Relaxed crystal structures

Zn2VO(PO4)2 (I4cm), relaxed in r2SCAN+U:
{"group": "I4cm", "cell": {"a": 8.91, "c": 9.07}, "sites": [["Zn", "8c", 0.1182, 0.6182, 0], ["V", "4a", 0, 0, 0.164], ["P", "8c", 0.1937, 0.6937, 0.6448], ["O", "4a", 0, 0, 0.3382], ["O", "8c", 0.105, 0.605, 0.5275], ["O", "8c", 0.1493, 0.6493, 0.797], ["O", "16d", 0.1354, 0.173, 0.6121]]}

ZnV5(PO4)4 (C2/m), relaxed in r2SCAN+U:
{"group": "C2/m", "cell": {"a": 11.22, "b": 5.889, "c": 8.098, "beta": 89.78}, "sites": [["Zn", "2a", 0, 0, 0], ["V", "2d", 0, 0.5, 0.5], ["V", "8j", 0.1309, 0.2447, 0.2515], ["P", "4i", 0.3769, 0, 0.1164], ["P", "4i", 0.1253, 0, 0.6201], ["O", "4i", 0.2644, 0, 0.225], ["O", "4i", 0.2394, 0, 0.724], ["O", "4i", 0.9862, 0, 0.2577], ["O", "4i", 0.5117, 0, 0.7623], ["O", "8j", 0.1198, 0.284, 0.9899], ["O", "8j", 0.3801, 0.2852, 0.4869]]}

V3(PO4)2 (C2/m), relaxed in r2SCAN+U:
{"group": "C2/m", "cell": {"a": 11.198, "b": 5.901, "c": 12.533, "beta": 103.85}, "sites": [["V", "2a", 0, 0, 0], ["V", "8j", 0.1746, 0.2559, 0.166], ["V", "4i", 0.5863, 0, 0.3374], ["V", "4h", 0, 0.229, 0.5], ["P", "4i", 0.3954, 0, 0.0794], ["P", "4i", 0.944, 0, 0.254], ["P", "4i", 0.2297, 0, 0.4113], ["O", "4i", 0.2991, 0, 0.1484], ["O", "4i", 0.5278, 0, 0.1615], ["O", "8j", 0.3824, 0.2143, 0.0083], ["O", "4i", 0.8126, 0, 0.1817], ["O", "4i", 0.0351, 0, 0.1744], ["O", "8j", 0.4658, 0.2854, 0.3253], ["O", "4i", 0.3656, 0, 0.4866], ["O", "4i", 0.1424, 0, 0.4895], ["O", "8j", 0.2122, 0.2155, 0.3406]]}

V3(PO4)2 (Cmce), relaxed in r2SCAN+U:
{"group": "Cmce", "cell": {"a": 5.9, "b": 11.193, "c": 16.214}, "sites": [["V", "8d", 0.2709, 0, 0], ["V", "8e", 0.25, 0.2642, 0.25], ["V", "8f", 0, 0.6314, 0.3768], ["P", "8f", 0, 0.009, 0.3154], ["P", "8f", 0, 0.2536, 0.4341], ["O", "8f", 0, 0.8957, 0.2623], ["O", "8f", 0, 0.1206, 0.2549], ["O", "16g", 0.2852, 0.513, 0.3688], ["O", "8f", 0, 0.3691, 0.4908], ["O", "8f", 0, 0.145, 0.4925], ["O", "16g", 0.215, 0.2553, 0.3808]]}

V3(PO4)2 (Cmce), relaxed in r2SCAN+U:
{"group": "Cmce", "cell": {"a": 5.895, "b": 11.189, "c": 24.317}, "sites": [["V", "4a", 0, 0, 0], ["V", "16g", 0.229, 0.6344, 0.0833], ["V", "8f", 0, 0.2663, 0.1656], ["V", "8e", 0.25, 0.8992, 0.25], ["P", "8f", 0, 0.6439, 0.2064], ["P", "8f", 0, 0.8885, 0.1271], ["P", "8f", 0, 0.38, 0.0396], ["O", "8f", 0, 0.5306, 0.2419], ["O", "8f", 0, 0.7556, 0.2466], ["O", "16g", 0.285, 0.1478, 0.1708], ["O", "8f", 0, 0.0034, 0.0888], ["O", "8f", 0, 0.7794, 0.0884], ["O", "16g", 0.215, 0.8905, 0.1626], ["O", "8f", 0, 0.2649, 0.0775], ["O", "8f", 0, 0.4891, 0.0781], ["O", "16g", 0.2153, 0.3775, 0.004]]}

V3(PO4)2 (C2/m), relaxed in r2SCAN+U:
{"group": "C2/m", "cell": {"a": 9.617, "b": 5.88, "c": 9.544, "beta": 97.43}, "sites": [["V", "4g", 0, 0.2311, 0], ["V", "4f", 0.25, 0.25, 0.5], ["V", "4i", 0.6244, 0, 0.2466], ["P", "4i", 0.9749, 0, 0.3115], ["P", "4i", 0.2762, 0, 0.1872], ["O", "4i", 0.828, 0, 0.3701], ["O", "4i", 0.9412, 0, 0.1498], ["O", "8j", 0.0539, 0.2166, 0.3648], ["O", "4i", 0.4218, 0, 0.1255], ["O", "4i", 0.306, 0, 0.3496], ["O", "8j", 0.6962, 0.2844, 0.1329]]}

V3(PO4)2 (C2/m), relaxed in r2SCAN:
{"group": "C2/m", "cell": {"a": 9.659, "b": 5.82, "c": 14.078, "beta": 91.73}, "sites": [["V", "2a", 0, 0, 0], ["V", "8j", 0.4161, 0.2296, 0.1661], ["V", "4i", 0.8333, 0, 0.3307], ["V", "4f", 0.25, 0.25, 0.5], ["P", "4i", 0.4936, 0, 0.3743], ["P", "4i", 0.1712, 0, 0.291], ["P", "4i", 0.6626, 0, 0.0435], ["O", "4i", 0.6491, 0, 0.4131], ["O", "4i", 0.5008, 0, 0.2655], ["O", "8j", 0.4229, 0.2184, 0.41], ["O", "4i", 0.0164, 0, 0.2502], ["O", "4i", 0.1688, 0, 0.4003], ["O", "8j", 0.7428, 0.2826, 0.2545], ["O", "4i", 0.8174, 0, 0.0838], ["O", "4i", 0.3307, 0, 0.0656], ["O", "8j", 0.09, 0.2824, 0.0783]]}

V3(PO4)2 (C2/m), relaxed in r2SCAN+U:
{"group": "C2/m", "cell": {"a": 11.195, "b": 5.898, "c": 17.319, "beta": 110.46}, "sites": [["V", "2a", 0, 0, 0], ["V", "8j", 0.198, 0.2441, 0.126], ["V", "4i", 0.6328, 0, 0.2507], ["V", "8j", 0.0672, 0.2291, 0.3753], ["V", "2d", 0, 0.5, 0.5], ["P", "4i", 0.4083, 0, 0.0586], ["P", "4i", 0.9759, 0, 0.1911], ["P", "4i", 0.286, 0, 0.31], ["P", "4i", 0.8478, 0, 0.4404], ["O", "4i", 0.3247, 0, 0.1124], ["O", "4i", 0.5529, 0, 0.1195], ["O", "8j", 0.3832, 0.215, 0.0053], ["O", "4i", 0.8335, 0, 0.1384], ["O", "4i", 0.0546, 0, 0.1307], ["O", "8j", 0.5095, 0.2847, 0.2442], ["O", "4i", 0.4319, 0, 0.3672], ["O", "4i", 0.2081, 0, 0.3677], ["O", "8j", 0.2593, 0.2145, 0.2566], ["O", "4i", 0.7022, 0, 0.3832], ["O", "4i", 0.9262, 0, 0.383], ["O", "8j", 0.874, 0.2152, 0.4937]]}

V3(PO4)2 (C2/m), relaxed in r2SCAN+U:
{"group": "C2/m", "cell": {"a": 11.178, "b": 5.887, "c": 5.05, "beta": 126.64}, "sites": [["V", "2a", 0, 0, 0], ["V", "4h", 0, 0.271, 0.5], ["P", "4i", 0.6844, 0, 0.2385], ["O", "4i", 0.8611, 0, 0.4689], ["O", "4i", 0.6366, 0, 0.4678], ["O", "8j", 0.6297, 0.2155, 0.025]]}
